Relaxed surfaces of In5Te6 (C2/m)

Miller indices refer to the conventional cell with roughly a = 7.5 Å, b = 13.0 Å, c = 7.6 Å, beta = 109.5°. A slab's termination, or an adsorbate's site, needn't be the most stable one. Unless it was free, the lattice is the bulk crystal's, which may come from another functional.

A (131) slab with In4Te2 beyond the crystal's formula (44 In and 50 Te atoms), relaxed in r2SCAN+rVV10:
94
Lattice="12.1731 0 0 6.0379 18.1561 0 0 0 29.5616" pbc="T T F"
Te 5.674 12.397 7.275
In 7.928 14.262 7.529
In 15.862 14.527 8.365
Te 12.079 3.039 9.597
Te 9.047 12.165 9.827
Te 9.162 0.022 9.979
Te 6.132 2.99 9.97
Te 2.844 6.108 9.958
Te 12.067 15.146 9.955
Te 9.068 18.092 9.982
Te 9.23 6.001 10.106
Te 12.139 9.066 10.071
In 6.039 11.89 10.052
In 2.922 3.028 10.24
Te 5.99 8.986 10.165
Te 15.052 12.053 10.173
In 9.064 9.115 10.312
Te 6.108 15.237 10.256
In 6.089 0.068 10.407
In 12.182 0.101 10.391
In 9.226 2.944 10.369
In 12.128 5.847 10.411
In 12 12.122 10.398
In 9.157 15.095 10.401
In 15.154 9.088 10.518
In 6.083 3.041 12.891
In 3.055 6.008 12.972
In 12.186 15.133 12.97
In 15.18 18.14 12.992
In 12.145 8.976 13.086
In 15.166 12.139 13.116
Te 5.979 12.167 13.127
In 9.104 18.079 13.089
Te 3.116 2.984 13.235
Te 6.089 6.011 13.235
In 9.108 6.119 13.16
In 6.064 9.111 13.171
Te 6.102 0.03 13.348
Te 12.187 0.096 13.319
Te 9.051 3.044 13.26
Te 12.155 6.004 13.283
Te 9.117 9.089 13.308
Te 12.161 12.081 13.327
Te 9.091 15.118 13.301
Te 15.198 15.119 13.298
In 6.041 15.279 13.306
Te 15.171 9.078 13.434
Te 9.11 12.099 16.127
Te 6.057 2.924 16.243
Te 12.141 2.991 16.213
Te 12.121 9.095 16.235
Te 2.954 0.036 16.326
In 6.067 5.897 16.256
Te 3.018 6.059 16.26
Te 9.084 6.057 16.264
Te 15.165 12.088 16.253
Te 6.019 15.165 16.326
Te 12.127 15.173 16.279
Te 15.231 18.132 16.301
Te 6.129 9.009 16.435
In 9.116 9.037 16.445
In 6.044 12.065 16.391
In 15.174 15.057 16.401
In 3.005 3.098 16.472
In 12.136 12.2 16.476
In 9.101 3.037 16.569
In 12.096 6.043 16.591
In 9.054 15.169 16.589
In 18.199 18.135 16.671
In 9.127 12.089 19.043
In 9.017 0.076 19.192
In 6.062 2.92 19.171
In 12.154 2.952 19.155
In 2.951 6.081 19.161
In 12.281 9.054 19.164
In 15.217 12.061 19.249
In 12.153 15.329 19.151
Te 6.001 5.939 19.306
In 9.186 18.148 19.322
Te 9.23 9.124 19.389
Te 6.118 12.19 19.397
In 6.069 9.287 19.51
Te 12.142 12.11 19.491
Te 15.051 15.176 19.455
Te 12.112 0.031 19.591
Te 9.081 2.998 19.582
Te 3.041 3.085 19.58
Te 12.215 6.031 19.607
Te 9.264 15.068 19.603
Te 3.061 9.011 19.735
Te 12.202 18.138 19.965
In 8.42 6.649 21.196
In 4.18 6.915 22.033
Te 6.434 8.779 22.287

A (131) slab with In2Te2 beyond the crystal's formula (42 In and 50 Te atoms), relaxed in r2SCAN+rVV10:
92
Lattice="12.1731 0 0 6.0379 18.1561 0 0 0 29.5616" pbc="T T F"
In 5.892 0.085 6.862
Te 3.044 0.251 7.383
Te 15.142 9.114 9.613
Te 8.913 3.035 9.922
Te 6.112 -0.001 10.004
Te 6.064 6.041 10.014
Te 12.192 6.108 9.989
Te 9.149 9.113 10.025
Te 5.904 12.172 9.995
Te 12.244 12.026 10.138
Te 15.152 15.078 10.103
In 9.012 17.871 10.074
Te 18.094 18.095 10.085
Te 3.122 3.138 10.199
Te 9.011 14.962 10.243
In 5.963 9.101 10.275
In 9.027 0.03 10.42
In 6.016 2.967 10.437
In 3.047 6.144 10.376
In 9.106 6.178 10.405
In 12.287 9.007 10.39
In 15.164 11.918 10.423
In 12.07 15.104 10.395
In 5.982 15.191 10.538
In 9.155 3.051 12.932
In 9.12 9.108 12.933
In 12.173 0.045 13.004
In 12.164 6.052 12.989
In 6.106 12.083 12.976
Te 2.985 0.063 13.06
In 3.03 3.246 13.149
In 6.091 5.986 13.091
In 15.163 15.027 13.104
In 12.139 12.17 13.205
In 9.083 15.155 13.208
Te 6.074 3.026 13.316
Te 12.185 3.03 13.252
Te 3.033 6.209 13.313
Te 6.147 9.059 13.251
Te 12.088 9.104 13.281
Te 15.19 12.065 13.301
Te 15.221 18.134 13.322
Te 9.124 6.094 13.351
Te 9.124 12.058 13.37
Te 12.133 15.139 13.373
Te 6.016 15.128 13.464
Te 6.125 0.008 16.098
Te 3.017 3.078 16.191
Te 9.108 8.926 16.248
Te 3.017 9.041 16.21
Te 6.067 12.11 16.245
Te 15.131 15.158 16.239
Te 6.045 18.153 16.189
Te 9.123 3.071 16.261
Te 12.226 6.032 16.281
Te 5.994 6.077 16.31
Te 12.129 12.106 16.309
In 12.175 2.966 16.357
In 9.11 11.889 16.412
In 9.095 18.137 16.353
In 9.151 0.109 16.458
In 6.05 9.15 16.471
Te 9.156 15.073 16.502
In 6.035 3.053 16.586
In 3.021 6.028 16.628
In 12.15 9.084 16.572
In 15.159 12.085 16.63
In 12.141 15.091 16.557
In 12.197 18.101 19.023
In 9.15 3.218 19.139
In 6.125 12.169 19.125
In 15.287 15.106 19.142
In 0.071 0.032 19.167
In 12.027 6.128 19.171
In 3.035 8.958 19.157
In 9.094 8.992 19.186
Te 3.129 0.173 19.318
In 6.178 6.034 19.286
Te 12.07 3.109 19.424
Te 9.018 11.998 19.363
Te 9.162 0.058 19.459
Te 2.991 6.023 19.537
Te 6.077 9.095 19.548
Te 12.258 15.197 19.476
In 9.167 15.421 19.488
Te 6.236 2.964 19.566
Te 12.122 9.028 19.572
Te 15.401 12.1 19.64
Te 6.029 15.137 19.557
Te 9.172 6.022 19.949
Te 9.096 14.884 22.178
In 6.249 15.051 22.699

A (131) slab with In beyond the crystal's formula (21 In and 24 Te atoms), relaxed in r2SCAN+rVV10:
45
Lattice="9.5824 0 0 3.897 11.5325 0 0 0 26.5356" pbc="T T F"
Te 0.379 0.041 7.122
In 9.171 7.097 7.081
In 2.975 8.75 7.093
Te 5.878 7.48 7.222
Te 9.379 10.191 7.292
In 6.608 10.167 7.706
In 9.559 0.058 10.017
In 5.892 7.523 10.125
In 3.734 1.849 10.246
Te 10.412 2.902 10.157
Te 4.922 4.771 10.245
Te 12.516 8.722 10.229
In 9.63 9.656 10.203
Te 6.735 0.996 10.315
Te 8.714 6.742 10.26
Te 6.661 10.431 10.583
In 7.646 3.869 10.665
Te 11.513 5.751 12.989
Te 9.578 0.004 13.249
In 1.014 2.834 13.165
Te 5.705 7.61 13.244
In 12.399 8.699 13.235
In 6.813 0.93 13.301
Te 3.925 2.02 13.291
In 4.815 4.815 13.268
Te 9.634 9.626 13.286
In 8.616 6.795 13.371
Te 7.7 3.878 13.547
In 1.984 5.76 15.871
Te 6.867 10.731 15.953
Te 12.477 8.633 16.221
Te 6.696 0.907 16.307
Te 10.498 2.887 16.276
Te 4.708 4.859 16.29
In 5.896 7.78 16.29
In 3.897 11.506 16.332
In 3.738 2.107 16.411
Te 8.8 6.727 16.379
In 9.653 9.571 16.518
In 6.919 10.995 18.83
Te 4.148 10.971 19.244
Te 3.752 2.149 19.314
In 6.655 0.88 19.443
Te 9.251 9.588 19.414
In 10.041 2.533 19.455

A (131) slab with Te2 beyond the crystal's formula (20 In and 26 Te atoms), relaxed in r2SCAN+rVV10:
46
Lattice="9.5824 0 0 3.897 11.5325 0 0 0 29.5616" pbc="T T F"
Te 10.754 3.677 7.711
Te 11.485 5.903 9.246
Te 5.865 7.582 10.021
Te 9.519 9.441 9.992
Te 3.955 11.369 10.085
Te 3.887 1.856 10.265
In 1.002 2.585 10.254
Te 7.699 3.852 10.266
In 4.668 4.779 10.328
In 2.903 8.567 10.349
In 8.778 6.57 10.388
In 6.737 10.474 10.506
In 9.683 9.621 12.965
In 5.878 7.64 13.074
In 3.889 11.502 13.082
In 3.828 1.918 13.195
Te 10.492 2.866 13.17
In 7.525 3.898 13.193
Te 6.75 0.956 13.343
Te 4.708 4.851 13.304
Te 8.703 6.716 13.276
Te 2.952 8.663 13.326
Te 6.77 10.527 13.42
Te 11.524 5.82 16.141
Te 7.647 3.859 16.218
Te 5.76 7.684 16.236
Te 9.591 9.632 16.285
Te 4.004 11.497 16.257
In 6.872 0.917 16.369
Te 3.905 1.948 16.391
In 0.987 2.897 16.367
In 4.823 4.845 16.48
In 12.416 8.708 16.487
In 8.612 6.726 16.596
In 11.557 5.873 19.056
In 0.148 0.036 19.234
In 5.809 7.78 19.213
In 9.516 9.778 19.174
Te 6.698 0.963 19.296
In 3.813 2.229 19.308
Te 10.511 2.959 19.296
Te 4.757 4.978 19.476
Te 12.43 8.765 19.54
Te 8.776 6.906 19.57
Te 6.81 10.444 20.316
Te 3.644 1.138 21.85

A (131) slab with In2 beyond the crystal's formula (22 In and 24 Te atoms), relaxed in r2SCAN+rVV10:
46
Lattice="9.5824 0 0 3.897 11.5325 0 0 0 29.4001" pbc="T T F"
In 4.117 6.989 7.908
Te 6.736 10.608 9.485
Te 10.499 2.755 9.845
Te 6.711 0.949 9.921
Te 4.721 4.692 9.928
Te 8.778 6.704 9.927
Te 12.404 8.789 10.049
In 6.061 7.781 10.167
In 3.784 1.801 10.266
In 7.61 3.876 10.304
In 9.515 9.652 10.263
In 4.026 11.487 10.298
In 0.993 2.936 12.841
In 4.791 4.84 12.899
In 8.669 6.738 12.929
In 6.808 0.965 12.971
Te 5.748 7.661 13.086
In 12.404 8.681 13.138
Te 0.039 0.009 13.183
Te 3.871 1.975 13.195
Te 1.974 5.792 13.208
Te 9.573 9.648 13.208
Te 7.666 3.863 13.265
Te 6.779 10.581 16.135
Te 6.677 0.936 16.206
Te 10.509 2.903 16.217
Te 4.872 4.796 16.192
Te 12.472 8.652 16.192
In 2.041 5.763 16.262
Te 8.697 6.783 16.315
In 3.741 1.946 16.429
In 5.776 7.706 16.471
In 9.654 9.604 16.502
In 13.453 11.508 16.559
In 6.764 1.111 19.134
In 10.419 2.957 19.102
In 4.93 4.792 19.137
In 6.835 10.568 19.096
In 8.384 6.663 19.233
Te 2.042 5.655 19.351
Te 3.837 1.963 19.479
Te 5.667 7.74 19.473
Te 9.724 9.752 19.472
Te 9.632 0.157 19.555
Te 7.709 3.836 19.915
In 10.329 7.455 21.492

A (10-1) slab with CO added as an adsorbate (1 C, 15 In, 1 O and 18 Te atoms), relaxed in RPBE with the first 22 atoms held:
35
Lattice="8.8797 0 0 0 13.2399 0 0 0 20.7942" pbc="T T F"
Te 4.902 0 5.303
Te 4.525 4.39 5.806
Te 4.525 8.85 5.806
Te 8.768 4.232 5.934
Te 8.768 9.008 5.934
Te 0.137 0 6.004
In 2.407 2.125 6.009
In 2.407 11.115 6.009
In 6.552 2.323 6.137
In 6.717 6.62 6.117
In 6.552 10.917 6.137
In 0 0 9.147
Te 6.687 2.202 9.129
In 0 4.282 9.147
In 4.44 4.465 9.147
Te 6.734 6.62 9.057
In 4.44 8.775 9.147
In 0 8.958 9.147
Te 6.687 11.038 9.129
Te 2.193 2.202 9.165
Te 2.146 6.62 9.238
Te 2.193 11.038 9.165
In 2.294 2.297 12.159
In 2.132 6.62 12.168
In 2.301 10.937 12.158
Te 8.843 0 12.289
In 6.472 2.117 12.305
In 6.471 11.124 12.304
Te 0.093 4.255 12.359
Te 0.098 8.987 12.365
Te 4.32 4.387 12.466
Te 4.328 8.848 12.462
Te 4.035 13.238 12.982
O 6.472 6.653 16.397
C 6.635 5.526 16.456

A (10-1) slab with CO2H added as an adsorbate (1 C, 1 H, 15 In, 2 O and 18 Te atoms), relaxed in RPBE with the first 22 atoms held:
37
Lattice="8.8797 0 0 0 13.2399 0 0 0 20.7942" pbc="T T F"
Te 4.902 0 5.303
Te 4.525 4.39 5.806
Te 4.525 8.85 5.806
Te 8.768 4.232 5.934
Te 8.768 9.008 5.934
Te 0.137 0 6.004
In 2.407 2.125 6.009
In 2.407 11.115 6.009
In 6.552 2.323 6.137
In 6.717 6.62 6.117
In 6.552 10.917 6.137
In 0 0 9.147
Te 6.687 2.202 9.129
In 0 4.282 9.147
In 4.44 4.465 9.147
Te 6.734 6.62 9.057
In 4.44 8.775 9.147
In 0 8.958 9.147
Te 6.687 11.038 9.129
Te 2.193 2.202 9.165
Te 2.146 6.62 9.238
Te 2.193 11.038 9.165
In 2.366 2.418 12.118
In 2.366 10.822 12.118
In 2.124 6.62 12.172
In 6.424 2.233 12.393
Te 0.112 4.248 12.403
Te 0.112 8.992 12.403
In 6.424 11.007 12.393
Te 4.319 4.486 12.543
Te 4.319 8.754 12.543
Te 8.714 0 12.612
Te 3.784 0 13.065
H 1.717 0 14.84
C 8.663 0 14.889
O 0.979 0 15.499
O 7.611 0 15.469

A (10-1) slab with CO2H added as an adsorbate (1 C, 1 H, 15 In, 2 O and 18 Te atoms), relaxed in RPBE with the first 22 atoms held:
37
Lattice="8.8797 0 0 0 13.2399 0 0 0 20.7942" pbc="T T F"
Te 4.902 0 5.303
Te 4.525 4.39 5.806
Te 4.525 8.85 5.806
Te 8.768 4.232 5.934
Te 8.768 9.008 5.934
Te 0.137 0 6.004
In 2.407 2.125 6.009
In 2.407 11.115 6.009
In 6.552 2.323 6.137
In 6.717 6.62 6.117
In 6.552 10.917 6.137
In 0 0 9.147
Te 6.687 2.202 9.129
In 0 4.282 9.147
In 4.44 4.465 9.147
Te 6.734 6.62 9.057
In 4.44 8.775 9.147
In 0 8.958 9.147
Te 6.687 11.038 9.129
Te 2.193 2.202 9.165
Te 2.146 6.62 9.238
Te 2.193 11.038 9.165
In 2.248 2.249 12.147
In 2.296 10.905 12.145
Te 8.865 4.194 12.248
Te 0.023 8.985 12.18
In 6.378 11.255 12.207
In 6.399 1.983 12.271
Te 4.379 4.27 12.306
In 1.805 6.565 12.281
Te 4.497 8.955 12.279
Te 8.871 13.174 12.368
Te 4.123 13.198 12.993
H 3.686 5.557 14.472
C 2.296 6.869 14.553
O 3.251 6.128 15.152
O 1.62 7.669 15.154

A (110) slab (10 In and 12 Te atoms), relaxed in r2SCAN+rVV10:
22
Lattice="7.4206 0 0 -1.2645 7.3433 0 0 0 25.6084" pbc="T T F"
Te 5.099 1.397 7.007
Te 2.137 4.192 8.12
In -0.207 2.599 8.333
In 4.767 6.09 8.377
Te 1.246 0.236 9.254
In 3.672 1.979 9.502
Te 5.979 3.666 10.655
In 1.226 5.261 10.774
Te 3.641 7.079 11.109
In 0.01 1.314 11.84
Te 2.433 2.936 12.246
Te 0.009 6.323 13.363
In 3.696 0.602 13.769
Te 6.221 2.18 14.499
In 1.215 3.998 14.834
Te 3.883 5.593 14.954
In -1.231 7.28 16.106
Te 2.46 1.68 16.354
In 5.095 3.17 17.232
In 2.648 6.66 17.276
Te 0.305 5.067 17.488
Te 6.028 0.519 18.601

A (10-1) slab (20 In and 24 Te atoms), relaxed in r2SCAN+rVV10 with the first 22 atoms held:
44
Lattice="8.5509 0 0 0 12.8504 0 0 0 23.5104" pbc="T T F"
In 0 0 10.234
Te 2.171 2.111 10.233
Te 6.379 2.111 10.235
In 0 4.153 10.234
In 4.275 4.333 10.234
Te 6.456 6.425 10.213
In 4.275 8.517 10.234
In 0 8.698 10.234
Te 2.171 10.74 10.233
Te 6.379 10.74 10.235
Te 2.094 6.425 10.254
Te 0.032 0 13.257
Te 4.221 0 13.297
In 6.402 2.092 13.277
In 2.126 2.273 13.277
Te 4.298 4.315 13.276
Te 8.506 4.315 13.278
In 2.126 6.425 13.277
Te 4.298 8.536 13.276
Te 8.506 8.536 13.278
In 2.126 10.578 13.277
In 6.402 10.758 13.277
Te 4.431 0 6.613
Te 0.018 0 7.105
Te 8.497 4.142 7.108
Te 4.309 4.259 7.097
Te 4.309 8.591 7.097
Te 8.497 8.708 7.108
In 2.257 2.08 7.261
In 6.338 2.202 7.295
In 6.5 6.425 7.329
In 6.338 10.649 7.295
In 2.257 10.771 7.261
In 4.177 0 16.181
In 4.339 4.223 16.215
In 8.42 4.346 16.249
In 8.42 8.505 16.249
In 4.339 8.627 16.215
Te 6.368 2.166 16.413
Te 2.181 2.283 16.402
Te 2.108 6.425 16.405
Te 2.181 10.567 16.402
Te 6.368 10.684 16.413
Te 6.246 6.425 16.898

A (001) slab (10 In and 12 Te atoms), relaxed in r2SCAN+rVV10:
22
Lattice="7.4248 0 0 -3.7124 6.4252 0 0 0 28.3592" pbc="T T F"
In -2.445 4.378 7.075
Te 6.171 2.134 8.963
Te 2.441 4.284 8.964
Te 2.462 0.015 9.116
In 3.772 2.284 10.62
In -0.037 4.213 10.612
In 3.636 6.378 10.61
Te 4.944 0.017 12.422
Te 1.219 2.166 12.424
Te -2.483 4.312 12.496
In 6.185 2.127 14.179
In 2.424 4.298 14.18
Te 3.668 2.113 15.864
Te -0.034 4.259 15.935
Te 3.666 6.408 15.937
In 4.974 0.047 17.749
In 1.222 2.212 17.747
In 4.837 4.141 17.739
Te -1.277 6.41 19.243
Te 6.168 2.141 19.396
Te 2.439 4.291 19.396
In 3.63 2.047 21.284

A (31-2) slab (25 In and 30 Te atoms), relaxed in r2SCAN+rVV10 with the first 19 atoms held:
55
Lattice="9.5824 0 0 2.8834 15.1637 0 0 0 25.4685" pbc="T T F"
In 6.694 15 10.808
Te 6.76 11.985 11.001
In 6.634 8.902 11.177
Te 6.721 5.93 11.394
Te 9.594 15.145 11.773
In 9.681 12.174 11.991
Te 9.555 9.091 12.166
In 9.621 6.076 12.36
Te 9.541 3.021 12.529
In 0 0 12.734
Te 2.924 12.143 12.94
In 2.845 9.088 13.109
Te 2.91 6.073 13.302
In 2.784 2.99 13.478
Te 2.871 0.018 13.696
Te 5.745 9.233 14.074
In 5.832 6.262 14.292
Te 5.706 3.179 14.468
In 5.772 0.164 14.661
Te 5.162 11.409 6.908
Te 4.973 5.866 7.418
In 5.374 8.701 7.735
In 5.101 2.671 7.81
Te 7.805 14.777 7.855
Te 8.088 2.637 8.126
In 7.723 11.778 8.306
Te 8.077 8.739 8.452
In 7.667 5.595 8.624
Te 10.644 12.002 9.003
In 10.47 14.925 8.983
Te 10.593 5.758 9.346
In 3.985 11.975 9.611
Te 3.877 15.028 9.74
In 0.913 2.916 9.823
Te 3.826 8.934 10.193
In 3.801 5.883 10.371
Te 3.815 2.868 10.564
Te 8.65 12.295 14.905
In 8.665 9.28 15.098
Te 8.64 6.23 15.275
In 11.553 12.248 15.646
Te 8.588 0.136 15.729
In 8.48 3.189 15.857
Te 1.872 9.406 16.122
In 1.996 0.239 16.486
Te 1.822 3.161 16.466
In 4.799 9.569 16.844
Te 4.389 6.425 17.016
In 4.743 3.386 17.162
Te 4.378 12.527 17.343
Te 4.661 0.386 17.614
In 7.092 6.462 17.733
In 7.364 12.492 17.658
Te 7.493 9.298 18.05
Te 7.304 3.755 18.56

A (041) slab (20 In and 24 Te atoms), relaxed in r2SCAN+rVV10 with the first 20 atoms held:
44
Lattice="7.4248 0 0 -1.3427 15.4214 0 0 0 26.5886" pbc="T T F"
In 4.897 8.102 10.98
Te 1.154 13.871 11.124
In 6.161 4.058 11.392
Te 2.428 9.788 11.574
In 0 0 11.834
Te 3.655 5.633 12.094
In -0.079 11.364 12.276
Te 4.929 1.55 12.545
In 1.185 7.319 12.689
Te 4.839 12.923 13.011
Te 6.14 8.87 13.578
In 2.37 14.475 13.9
Te -0.031 4.822 14.044
In 3.634 10.43 14.313
Te 1.243 0.739 14.495
In 4.897 6.372 14.755
Te 1.127 12.005 15.014
In 6.161 2.314 15.196
Te 2.401 7.922 15.465
In 6.082 13.691 15.609
Te 2.172 0.21 7.172
Te 3.762 7.874 8.17
In -0.069 1.453 8.49
Te 5.126 3.265 8.478
Te -0.758 10.647 8.536
In -0.136 13.375 8.633
In 1.376 8.951 9.046
In 2.643 5.162 9.142
Te 4.686 14.464 9.281
In 3.663 1.016 9.712
Te -0.111 6.643 10.027
Te 1.282 2.476 10.801
Te 3.615 3.896 15.788
Te 3.666 15.151 16.562
In 1.234 5.356 16.877
Te 6.293 7.329 17.307
In 2.254 1.211 17.446
In 2.178 12.842 17.543
In 3.691 8.419 17.955
Te -0.228 3.107 18.11
In 4.967 4.919 18.098
Te 4.313 11.146 18.052
Te -0.208 13.92 18.418
Te 2.725 6.162 19.417

A (010) slab (20 In and 24 Te atoms), relaxed in r2SCAN+rVV10:
44
Lattice="7.4514 0 0 -2.4143 13.9693 0 0 0 27.1904" pbc="T T F"
Te 2.179 1.684 7.081
Te 2.858 12.285 7.081
In 0 0 7.606
In 3.726 0 9.032
In -1.207 6.985 9.145
Te 3.647 5.08 9.15
Te 1.391 8.89 9.15
Te 6.161 1.803 9.41
Te -1.124 12.167 9.41
In 1.388 3.254 9.535
In 3.649 10.715 9.535
In 2.519 6.985 11.079
Te 0.044 5.228 11.406
Te 4.993 8.742 11.406
In 0 0 11.517
In 4.899 3.688 11.465
In 0.138 10.281 11.465
Te 2.565 1.631 11.592
Te 2.472 12.338 11.592
Te 6.293 1.845 13.595
In 1.306 3.522 13.595
Te 3.67 5.343 13.595
Te 1.367 8.627 13.595
In 3.732 10.448 13.595
Te -1.256 12.124 13.595
Te 2.565 1.631 15.599
Te 2.472 12.338 15.599
In 0 0 15.673
In 4.899 3.688 15.725
In 0.138 10.281 15.725
Te 0.044 5.228 15.784
Te 4.993 8.742 15.784
In 2.519 6.985 16.111
In 1.388 3.254 17.655
In 3.649 10.715 17.655
Te 6.161 1.803 17.781
Te -1.124 12.167 17.781
Te 3.647 5.08 18.04
In -1.207 6.985 18.045
Te 1.391 8.89 18.04
In 3.726 0 18.158
In 0 0 19.585
Te 2.179 1.684 20.11
Te 2.858 12.285 20.11

A (11-2) slab (15 In and 18 Te atoms), relaxed in r2SCAN+rVV10 with the first 11 atoms held:
33
Lattice="7.4206 0 0 -1.256 12.7659 0 0 0 24.3543" pbc="T T F"
Te 2.458 11.741 10.7
In 3.604 9.01 11.036
Te 4.963 6.243 11.259
In 6.158 3.488 11.602
Te 0.059 0.74 11.86
In 0.009 10.746 12.177
Te 1.214 7.986 12.495
In 2.535 5.238 12.752
Te 3.73 2.483 13.095
In 3.834 12.482 13.318
Te 4.98 9.752 13.654
Te 6.15 5.905 6.976
Te 0.526 0.838 7.137
In 6.945 3.336 7.892
In 1.105 11.055 7.938
Te 2.469 7.99 8.35
In 3.86 5.45 8.746
Te 4.53 2.528 9.096
In 5.058 12.702 9.312
In -0.021 7.011 9.436
Te 6.069 9.826 9.494
Te 1.157 4.348 10.076
Te 0.116 4.378 14.279
In 1.294 1.715 14.918
Te 1.369 11.666 14.861
In 2.379 8.791 15.042
Te 4.164 6.198 15.259
In 4.833 3.277 15.608
Te 6.225 0.737 16.004
In 6.332 10.437 16.417
In 1.749 5.391 16.462
Te 0.747 7.889 17.217
Te 2.544 2.822 17.379

A (11-1) slab (10 In and 12 Te atoms), relaxed in r2SCAN+rVV10 with the first 7 atoms held:
22
Lattice="7.4206 0 0 2.4501 8.1924 0 0 0 24.4388" pbc="T T F"
In 8.691 6.302 10.816
In 7.31 2.252 10.893
Te 4.92 0.701 11.768
Te 6.164 4.862 11.766
In 3.715 3.328 12.671
Te 1.265 1.794 13.575
Te 2.509 5.955 13.573
In 7.32 0.039 6.935
Te 5.937 2.671 8.039
Te 7.158 6.749 7.988
In 3.853 1.034 9.138
In 4.987 5.206 9.186
Te 2.383 3.691 9.822
Te 3.617 7.875 9.767
In 7.722 4.365 14.84
In 6.354 0.26 14.955
Te 5.122 2.927 15.429
Te 6.349 6.941 15.575
In 2.538 1.373 16.222
In 3.755 5.589 16.251
Te 1.682 3.906 17.372
Te 2.848 8.057 17.436

A (130) slab (15 In and 18 Te atoms), relaxed in r2SCAN+rVV10 with the first 14 atoms held:
33
Lattice="7.4514 0 0 -3.6735 12.2902 0 0 0 25.3474" pbc="T T F"
Te 3.71 7.845 10.822
Te -2.42 11.882 10.821
Te 2.513 3.721 10.874
In 0 2.171 11.635
In 1.259 6.336 11.747
In 2.519 10.501 11.858
Te 0.006 8.951 12.619
Te 4.939 0.79 12.672
Te -1.192 4.827 12.672
In 4.985 7.43 13.53
In -1.207 11.578 13.615
Te 1.192 1.891 14.473
Te 2.513 5.928 14.473
Te 3.772 10.057 14.526
Te 2.182 1.626 6.915
Te 3.604 5.761 7.096
Te 1.828 10.746 7.74
In 0.143 0.234 8.232
In 1.42 4.167 8.257
In 2.416 8.045 8.275
Te 6.218 2.71 8.885
Te -0.02 6.682 8.981
In 3.724 1.031 9.511
In 4.863 5.276 9.819
In 6.092 0.338 15.255
In 1.152 8.562 15.324
In 0.058 4.576 15.565
Te -1.287 7.032 16.476
Te 0.045 11.276 16.469
In 2.863 1.745 16.794
Te 5.553 2.722 16.914
In 3.977 5.172 16.866
Te 1.684 3.999 18.125

A (15-2) slab (25 In and 30 Te atoms), relaxed in r2SCAN+rVV10:
55
Lattice="11.3734 0 0 2.4404 13.9647 0 0 0 26.6549" pbc="T T F"
Te 10.692 5.199 7.287
Te 6.461 6.601 7.574
Te 9.675 9.302 8.277
In 8.206 4.375 8.745
In 11.854 3.122 8.878
Te 8.829 13.284 9.255
In 4.484 5.705 9.358
Te 2.33 0.93 9.538
Te 9.548 1.649 9.53
In 11.12 7.101 9.476
In 7.571 8.134 9.876
Te 5.739 3.409 10.448
Te 1.881 5.074 10.49
In 10.271 11.138 10.54
In 6.531 12.685 10.88
In 11.377 0.098 11.221
Te 9.025 5.996 11.214
Te 4.947 7.732 11.311
In 7.31 1.085 11.456
Te 12.176 9.023 11.606
In 3.309 2.614 11.956
Te 7.981 10.247 12.065
Te 4.026 11.709 12.256
In 6.365 5.423 12.742
Te 11.423 13.025 12.724
In 2.486 6.797 12.913
Te 4.902 0.37 13.244
In 9.74 8.125 13.327
Te 0.764 1.916 13.411
In 5.621 9.453 13.742
Te 8.057 3.225 13.931
In 13.116 10.828 13.913
Te 4.081 4.541 14.399
Te 11.499 6.003 14.59
In 4.798 13.636 14.699
Te 7.304 7.227 15.049
In 9.73 1.201 15.199
Te 3.16 8.518 15.344
In 5.663 2.188 15.434
Te 10.455 10.255 15.441
In 1.576 3.565 15.775
In 9.209 5.112 16.115
Te 6.226 11.176 16.165
Te 2.368 12.841 16.207
In 11.909 8.116 16.779
Te 7.492 0.636 17.125
Te 3.337 1.356 17.117
In 8.36 9.149 17.179
In 3.623 10.545 17.297
Te 10.651 2.966 17.4
In 7.627 13.129 17.777
In 11.274 11.875 17.91
Te 9.805 6.949 18.378
Te 13.02 9.649 19.081
Te 8.788 11.051 19.368

A (021) slab (15 In and 18 Te atoms), relaxed in r2SCAN+rVV10:
33
Lattice="7.4248 0 0 1.1849 9.5088 0 0 0 27.7676" pbc="T T F"
Te 8.276 8.283 7.006
Te 6.061 3.176 7.855
In 7.011 5.958 8.011
Te 4.426 7.055 8.147
In 4.894 0.169 8.351
In 3.712 4.386 9.201
Te 2.354 1.666 9.367
In 2.263 8.38 9.705
Te 1.162 5.568 10.361
In 7.338 2.765 10.62
Te 6.095 0.111 11.098
Te 4.919 4.21 11.85
In 3.656 1.502 12.218
Te 3.626 8.25 12.708
In 2.43 5.498 13.137
Te 1.194 2.701 13.422
In 0 0 13.884
Te 7.416 6.808 14.346
In 6.179 4.011 14.631
Te 4.984 1.259 15.06
In 4.953 8.007 15.55
Te 3.691 5.299 15.917
Te 2.515 9.398 16.669
In 1.272 6.744 17.148
Te 7.448 3.941 17.406
In 6.347 1.129 18.062
Te 6.256 7.843 18.401
In 4.898 5.123 18.567
In 3.716 9.339 19.416
Te 4.184 2.454 19.62
In 1.599 3.551 19.757
Te 2.548 6.333 19.912
Te 0.334 1.226 20.762
